Relaxed surfaces of Zn2MgBe3S6 (Pna21)

Miller indices refer to the conventional cell with roughly a = 6.3 Å, b = 22.0 Å, c = 6.0 Å. A slab's termination, or an adsorbate's site, needn't be the most stable one. Unless it was free, the lattice is the bulk crystal's, which may come from another functional.

A (010) slab (12 Be, 4 Mg, 24 S and 8 Zn atoms), relaxed in r2SCAN:
48
Lattice="5.9804 0 0 0 6.2892 0 0 0 34.9088" pbc="T T F"
S 5.352 5.658 7.051
S 2.085 3.502 7.433
Zn 3.23 5.412 7.718
Be 0.156 3.97 7.773
Mg 5.945 0.547 9.076
S 5.082 2.811 9.096
Be 2.934 2.691 9.157
S 2.405 0.609 9.288
S 2.313 3.764 10.914
Be 2.975 5.803 11.027
Zn 5.964 3.701 11.092
S 5.097 5.857 11.18
S 2.097 0.444 12.683
Zn 2.976 2.587 12.818
Be 5.964 0.482 12.867
S 5.304 2.515 12.989
S 5.393 5.668 14.608
Be 5.97 3.607 14.698
Mg 2.952 5.741 14.721
S 2.104 3.476 14.785
S 5.1 2.724 16.418
Be 2.966 2.666 16.527
Zn 5.968 0.563 16.556
S 2.313 0.665 16.73
S 2.313 3.81 18.179
Zn 5.968 3.707 18.353
Be 2.966 5.811 18.382
S 5.1 5.869 18.491
S 2.104 0.331 20.124
Be 5.97 0.463 20.211
Mg 2.952 2.596 20.188
S 5.393 2.524 20.301
S 5.304 5.659 21.92
Be 5.964 3.627 22.041
Zn 2.976 5.732 22.091
S 2.097 3.588 22.226
S 5.097 2.713 23.729
Zn 5.964 0.556 23.817
Be 2.975 2.658 23.882
S 2.313 0.619 23.995
S 2.405 3.754 25.621
Mg 5.945 3.692 25.833
Be 2.934 5.835 25.752
S 5.082 5.955 25.813
Be 0.156 0.825 27.136
Zn 3.23 2.268 27.191
S 2.085 0.357 27.476
S 5.352 2.513 27.858

A (010) slab (12 Be, 4 Mg, 24 S and 8 Zn atoms), relaxed in r2SCAN:
48
Lattice="5.9804 0 0 0 6.2892 0 0 0 34.9098" pbc="T T F"
S 2.087 0.403 7.063
S 5.366 2.576 7.422
Zn 3.175 2.24 7.701
Be 0.255 0.776 7.775
Be 5.963 3.598 9.147
Mg 2.929 5.737 9.116
S 5.393 5.691 9.084
S 2.106 3.483 9.3
S 5.098 2.743 10.909
Be 2.963 2.668 11.044
Zn 5.962 0.579 11.065
S 2.317 0.652 11.189
S 2.31 3.81 12.687
Zn 5.964 3.715 12.839
Be 2.959 5.814 12.86
S 5.094 5.876 12.983
S 2.1 0.335 14.611
Be 5.965 0.469 14.703
Mg 2.947 2.6 14.696
S 5.389 2.53 14.782
S 5.299 5.666 16.413
Be 5.956 3.634 16.514
Zn 2.97 5.736 16.582
S 2.086 3.593 16.733
S 5.076 2.696 18.177
Zn 5.961 0.554 18.328
Be 2.966 2.656 18.396
S 2.309 0.623 18.497
S 2.399 3.759 20.128
Mg 5.937 3.689 20.214
Be 2.975 5.82 20.207
S 5.09 5.954 20.299
S 2.104 0.413 21.927
Be 5.949 0.475 22.05
Zn 2.974 2.574 22.071
S 5.3 2.48 22.223
S 5.308 5.637 23.721
Zn 2.972 5.71 23.844
Be 5.953 3.621 23.866
S 2.108 3.546 24.001
S 5.096 2.806 25.61
S 2.403 0.598 25.826
Mg 5.919 0.552 25.794
Be 2.973 2.691 25.763
Be 3.245 5.513 27.135
Zn 0.185 4.049 27.209
S 2.376 3.713 27.487
S 5.077 5.886 27.846

A (110) slab (24 Be, 8 Mg, 48 S and 16 Zn atoms), relaxed in r2SCAN with the first 36 atoms held:
96
Lattice="5.9804 0 0 0 22.9186 0 0 0 26.4975" pbc="T T F"
S 5.411 13.033 11.213
S 2.11 5.134 11.3
Be 5.979 5.354 11.282
Mg 2.967 12.963 11.311
S 2.11 15.2 11.698
S 5.322 22.448 11.736
Be 5.979 15.003 11.798
Zn 2.997 22.635 11.787
Mg 5.957 1.799 12.348
S 2.421 1.91 12.394
Be 2.984 9.453 12.383
S 5.118 9.363 12.469
Zn 0.007 11.489 12.887
Be 2.997 19.155 12.888
S 2.332 11.357 13.029
S 5.113 19.271 12.991
S 5.322 6.01 13.208
Zn 2.994 5.86 13.322
S 2.128 21.05 13.264
Be 5.974 21.171 13.29
S 2.123 7.996 13.64
Be 0.007 7.953 13.789
S 5.322 15.463 13.78
Zn 2.994 15.65 13.798
Be 2.997 2.403 14.398
Zn 0.004 17.624 14.389
S 2.332 17.811 14.407
S 5.113 2.359 14.547
Zn 0.004 4.496 14.865
Be 2.984 12.103 14.897
S 5.118 12.224 14.923
S 2.332 4.345 14.979
S 2.123 14.003 15.196
S 5.322 21.916 15.158
Be 0.007 14.119 15.299
Zn 2.997 21.784 15.3
S 5.391 4.215 7.138
S 2.123 6.264 7.528
Zn 3.239 4.334 7.707
S 5.39 13.687 7.664
Be 0.267 5.769 8.085
Zn 3.268 14.094 8.199
S 2.382 16.159 8.324
S 5.118 0.563 8.371
Zn 0.269 15.495 8.655
Be 3.219 0.777 8.848
Zn 5.922 2.662 8.768
S 5.13 10.467 8.783
S 2.316 2.607 8.956
S 5.39 20.149 8.985
S 2.137 12.276 9.084
Be 5.934 12.349 9.187
Be 3.218 10.568 9.273
S 2.116 22.167 9.637
S 5.417 6.723 9.746
Mg 2.948 6.833 9.712
Zn 3.288 20.204 9.652
Be 5.894 22.049 9.674
Zn 5.959 8.975 10.299
Be 2.989 16.53 10.293
S 2.33 9.108 10.389
S 5.117 16.383 10.44
S 5.106 3.488 10.842
Mg 5.959 18.66 10.769
Be 3 3.286 10.89
S 2.422 18.508 10.93
S 2.133 0.992 15.718
Be 0.004 0.904 15.788
S 5.403 8.449 15.776
Mg 2.941 8.476 15.904
Be 2.955 18.21 16.437
Zn 5.965 10.64 16.454
S 2.336 10.802 16.454
S 5.092 18.069 16.498
S 5.092 5.228 16.922
Be 0.237 6.911 16.857
S 2.424 20.235 16.95
Be 2.916 5.014 16.98
Mg 5.941 20.307 16.955
S 5.394 14.752 17.261
Mg 2.913 14.764 17.431
Be 0.239 16.626 17.354
S 2.105 6.885 17.469
S 5.309 1.285 17.794
Zn 2.937 1.504 17.897
S 2.108 16.972 17.867
Mg 0.229 3.492 18.146
Be 3.232 11.626 18.119
S 2.532 3.668 18.526
Zn 0.287 12.972 18.495
S 5.11 11.059 18.552
Be 3.194 21.299 18.553
Be 0.171 22.674 18.866
S 2.409 13.125 19.149
S 5.103 20.995 19.105
S 2.118 22.8 19.344

A (100) slab (24 Be, 8 Mg, 48 S and 16 Zn atoms), relaxed in r2SCAN:
96
Lattice="5.9804 0 0 0 22.0388 0 0 0 25.0984" pbc="T T F"
S 5.383 17.238 7.032
S 5.506 2.693 7.13
S 5.392 9.998 7.161
S 5.086 21.31 7.252
S 5.116 6.582 7.351
S 5.101 13.845 7.373
Mg 3.201 2.748 7.552
Zn 3.274 10.129 7.744
Zn 3.296 17.353 7.717
Be 3.212 6.529 7.845
Be 3.225 21.121 7.842
Be 3.206 13.791 7.9
S 2.088 0.723 8.228
Be 5.889 0.947 8.215
S 2.108 8.21 8.157
S 2.102 15.477 8.246
Be 5.878 15.598 8.207
Mg 5.891 19.268 8.228
Zn 5.901 4.636 8.303
Be 5.902 8.296 8.259
Zn 5.894 11.912 8.328
S 2.3 4.808 8.466
S 2.288 12.059 8.511
S 2.379 19.344 8.453
S 5.286 1.034 10.313
S 5.285 15.784 10.288
Zn 2.962 0.87 10.424
S 5.369 8.353 10.377
S 5.083 4.474 10.534
Be 2.959 4.579 10.502
Mg 2.919 8.251 10.497
Zn 2.965 15.626 10.469
Be 2.969 19.27 10.538
S 5.066 11.75 10.552
Be 2.964 11.949 10.567
S 5.085 19.182 10.577
S 2.08 2.835 11.284
Be 5.935 2.749 11.395
Be 5.921 17.444 11.422
S 2.083 17.56 11.401
Zn 5.933 6.398 11.524
Be 5.927 10.08 11.48
S 2.066 10.288 11.473
Mg 5.907 13.791 11.533
Zn 5.932 21.155 11.472
S 2.373 13.689 11.632
S 2.287 20.992 11.577
S 2.283 6.22 11.658
S 5.273 17.24 13.44
S 5.363 2.669 13.466
S 5.277 9.972 13.522
Mg 2.916 2.772 13.565
Zn 2.942 10.135 13.626
Zn 2.942 17.417 13.575
Be 2.937 21.099 13.618
S 5.056 21.307 13.626
Be 2.931 6.424 13.676
S 5.073 6.54 13.697
Be 2.945 13.768 13.703
S 5.07 13.854 13.814
S 2.076 0.73 14.546
Be 5.954 0.93 14.531
S 2.095 8.163 14.521
Zn 5.955 4.606 14.63
Be 5.96 8.251 14.56
S 2.093 15.493 14.564
Be 5.949 15.599 14.597
Mg 5.909 19.27 14.602
Zn 5.952 11.89 14.675
S 2.379 19.373 14.721
S 2.295 4.764 14.81
S 2.296 12.054 14.785
S 5.278 1.04 16.587
S 5.369 8.325 16.645
S 5.29 15.827 16.633
Zn 2.904 0.893 16.77
Zn 2.911 15.655 16.796
Be 2.912 19.315 16.839
S 5.092 4.458 16.853
Be 2.888 4.578 16.892
Mg 2.901 8.248 16.87
S 5.079 11.742 16.87
Be 2.899 11.966 16.884
S 5.098 19.229 16.942
Be 0.216 2.771 17.198
Be 0.235 10.101 17.256
Be 0.222 17.548 17.254
Zn 0.306 6.333 17.381
Zn 0.284 21.148 17.354
Mg 0.21 13.767 17.546
S 2.111 2.826 17.726
S 2.126 17.601 17.747
S 2.095 10.29 17.846
S 2.402 21.018 17.937
S 2.515 13.713 17.968
S 2.393 6.219 18.066

A (120) slab (24 Be, 8 Mg, 48 S and 16 Zn atoms), relaxed in r2SCAN with the first 32 atoms held:
96
Lattice="5.9804 0 0 0 25.3757 0 0 0 23.8504" pbc="T T F"
S 5.411 16.295 10.909
S 2.11 18.515 10.862
Zn 0.004 5.757 11.028
S 5.411 9.813 10.987
Mg 2.967 9.932 11.006
Mg 2.967 16.25 11.02
Be 5.979 18.348 11.007
S 2.128 24.57 10.99
Be 5.974 24.693 10.985
Be 2.997 3.613 11.073
Zn 0.007 12.088 11.054
S 2.332 12.282 11.059
Be 2.997 22.64 11.076
S 5.113 22.777 11.149
S 5.113 3.606 11.228
S 2.332 5.638 11.174
S 5.322 0.487 12.622
S 2.128 2.557 12.691
Zn 2.997 0.393 12.792
Be 5.974 2.49 12.795
S 5.1 6.943 12.818
Be 5.979 8.854 12.805
S 5.322 19.267 12.822
Zn 2.994 19.453 12.795
Be 2.989 6.734 12.888
S 2.11 8.644 12.875
Be 2.984 13.097 12.898
Zn 0.007 15.195 12.901
Zn 0.004 21.51 12.899
S 2.332 21.697 12.871
S 5.118 13.031 13.002
S 2.332 15.101 13.071
S 5.363 22.693 7.076
S 2.103 24.837 7.173
S 5.078 3.813 7.272
S 2.093 5.581 7.323
S 5.37 16.081 7.296
S 2.375 18.645 7.346
S 5.107 9.848 7.469
S 2.391 12.046 7.493
Zn 3.238 16.596 7.722
Zn 3.23 22.967 7.698
Be 0.222 24.393 7.71
Be 3.162 3.973 7.848
Be 0.141 5.442 7.789
Zn 0.265 18.073 7.812
Be 3.179 10.236 7.866
Zn 0.201 11.77 7.86
S 2.119 8.883 8.968
Zn 2.955 0.369 9.112
Mg 5.918 2.563 9.149
Zn 2.962 6.71 9.131
S 5.309 6.835 9.072
Be 5.961 8.878 9.107
S 2.14 15.075 9.051
Be 0.006 15.219 9.102
S 5.31 0.192 9.154
Be 2.987 13.135 9.181
S 5.129 13.278 9.23
Be 2.975 19.471 9.177
Mg 5.948 21.604 9.152
S 2.404 2.665 9.254
S 5.105 19.337 9.348
S 2.418 21.541 9.329
S 5.322 9.97 14.511
S 2.137 11.999 14.492
S 5.306 3.331 14.631
S 2.137 18.182 14.553
Zn 2.957 3.488 14.696
S 2.414 5.792 14.722
Zn 2.989 9.837 14.692
Be 0.005 12.003 14.67
S 5.122 16.378 14.722
Be 0.008 18.326 14.666
Mg 5.924 5.686 14.777
Be 2.967 16.246 14.776
Be 2.952 22.572 14.753
S 2.413 24.659 14.768
Mg 5.924 24.712 14.756
S 5.088 22.429 14.851
Be 0.208 21.152 16.01
Be 3.179 0.686 16.082
Be 0.145 2.105 16.053
Be 3.246 7.089 16.128
Zn 0.211 8.589 16.138
Zn 0.267 14.93 16.109
Mg 3.2 13.319 16.204
Mg 3.142 19.597 16.216
S 5.492 19.319 16.449
S 2.086 21.695 16.43
S 2.097 2.337 16.497
S 5.498 12.84 16.531
S 2.37 15.495 16.631
S 5.089 0.525 16.683
S 2.375 8.828 16.671
S 5.102 6.742 16.779

A (130) slab (36 Be, 12 Mg, 72 S and 24 Zn atoms), relaxed in r2SCAN with the first 66 atoms held:
144
Lattice="5.9804 0 0 0 29.012 0 0 0 29.2308" pbc="T T F"
S 5.1 0.069 11.416
S 5.113 9.898 11.426
S 5.118 19.488 11.393
S 2.123 24.842 11.938
S 2.128 5.52 12.022
Be 5.974 5.641 11.995
Be 5.979 15.348 11.986
Be 0.007 24.99 11.983
S 2.11 15.156 12.095
S 5.1 13.475 12.359
S 5.118 23.111 12.431
Be 2.997 3.64 12.47
S 5.113 3.789 12.516
Be 2.989 13.282 12.467
Be 2.984 22.99 12.459
S 2.123 18.733 13.028
S 2.11 28.561 13.037
S 2.128 9.143 13.06
Be 5.974 9.097 13.175
Be 0.007 18.756 13.181
Be 5.979 28.425 13.21
S 5.322 7.097 13.382
S 5.322 16.748 13.463
S 5.411 26.39 13.5
Zn 2.997 7.037 13.566
Zn 2.994 16.659 13.629
Mg 2.967 26.367 13.618
S 2.332 3.052 14.41
Mg 5.957 12.562 14.437
S 2.421 12.682 14.433
Zn 0.007 22.286 14.435
S 2.332 22.477 14.403
Zn 0.004 2.875 14.473
S 5.322 0.657 14.82
Zn 2.994 0.834 14.758
S 5.322 10.244 14.828
Zn 2.997 10.435 14.796
S 5.411 20.039 14.798
Mg 2.967 20.159 14.793
Mg 5.957 6.354 15.612
Zn 0.004 16.062 15.601
S 2.421 6.331 15.731
Zn 0.007 25.684 15.665
S 2.332 15.973 15.767
S 2.332 25.624 15.849
Be 2.989 4.296 16.02
Be 2.997 13.965 16.049
Be 2.984 23.624 16.056
S 5.1 4.16 16.194
S 5.113 13.988 16.203
S 5.118 23.578 16.171
S 2.123 28.932 16.715
Be 0.007 0.069 16.761
S 2.128 9.61 16.8
Be 5.974 9.731 16.772
Be 5.979 19.439 16.764
S 2.11 19.246 16.872
S 5.1 17.565 17.136
Be 2.997 7.731 17.247
Be 2.989 17.372 17.244
Be 2.984 27.08 17.236
S 5.118 27.201 17.209
S 5.113 7.879 17.293
S 2.11 3.64 17.815
S 2.128 13.233 17.837
S 2.123 22.823 17.805
S 2.132 20.75 7.103
S 2.104 11.105 7.218
S 5.083 9.38 7.514
S 5.11 19.024 7.634
Be 0.164 11.064 7.718
Be 0.234 20.705 7.728
Be 3.157 19.326 8.04
Be 3.168 9.643 8.059
S 2.114 14.703 8.121
S 2.113 24.559 8.143
S 2.107 5.065 8.231
S 5.364 2.939 8.539
Zn 2.911 12.648 8.729
S 5.3 12.673 8.713
S 5.412 22.338 8.743
Mg 2.918 22.378 8.708
Be 0.225 4.728 8.839
Be 0.299 14.483 8.835
Be 0.327 24.191 8.858
Zn 3.229 3.324 9.099
Mg 5.928 8.483 9.576
Zn 5.978 18.205 9.598
S 2.339 18.354 9.648
S 2.393 28.032 9.563
S 2.41 8.615 9.682
Mg 2.951 15.993 9.939
Zn 2.918 25.799 9.895
S 5.312 6.158 10.032
Zn 2.958 6.33 9.957
S 5.412 15.942 10.014
S 5.299 25.563 10.034
Zn 0.29 27.632 10.11
Mg 5.952 2.26 10.78
Zn 0.017 11.956 10.873
Zn 0.026 21.579 10.941
S 2.421 2.228 10.968
S 2.341 11.904 10.965
S 2.353 21.552 11.018
Be 2.97 0.147 11.205
Be 2.992 9.903 11.295
Be 2.981 19.542 11.288
Be 5.971 13.175 17.942
Be 5.96 3.559 18.025
Be 5.975 22.904 18.003
S 5.342 11.168 18.214
S 5.32 20.858 18.225
S 5.412 1.481 18.26
Zn 3.015 11.142 18.291
Mg 2.964 1.449 18.449
Zn 2.991 20.75 18.429
Zn 3.281 5.087 19.12
S 2.308 7.156 19.196
S 2.418 16.788 19.224
S 2.304 26.568 19.21
Zn 5.907 6.92 19.335
Mg 5.927 16.698 19.299
Mg 3.186 24.333 19.321
Zn 5.905 26.29 19.284
S 5.32 14.353 19.592
Zn 2.974 14.525 19.634
S 5.384 4.687 19.668
S 5.495 24.048 19.673
Zn 0.241 0.366 20.118
Zn 0.206 19.812 20.083
Be 3.317 8.527 20.372
Be 3.247 18.332 20.36
Be 3.227 27.997 20.388
Mg 5.906 10.338 20.524
S 2.42 10.38 20.488
S 2.373 20.14 20.564
S 2.373 0.767 20.686
S 5.1 27.645 20.988
S 5.101 8.159 21.088
S 5.103 18.114 21.062
Be 0.164 13.385 21.199
Be 3.222 12.011 21.504
S 2.117 13.693 21.6
S 5.118 11.962 22.135
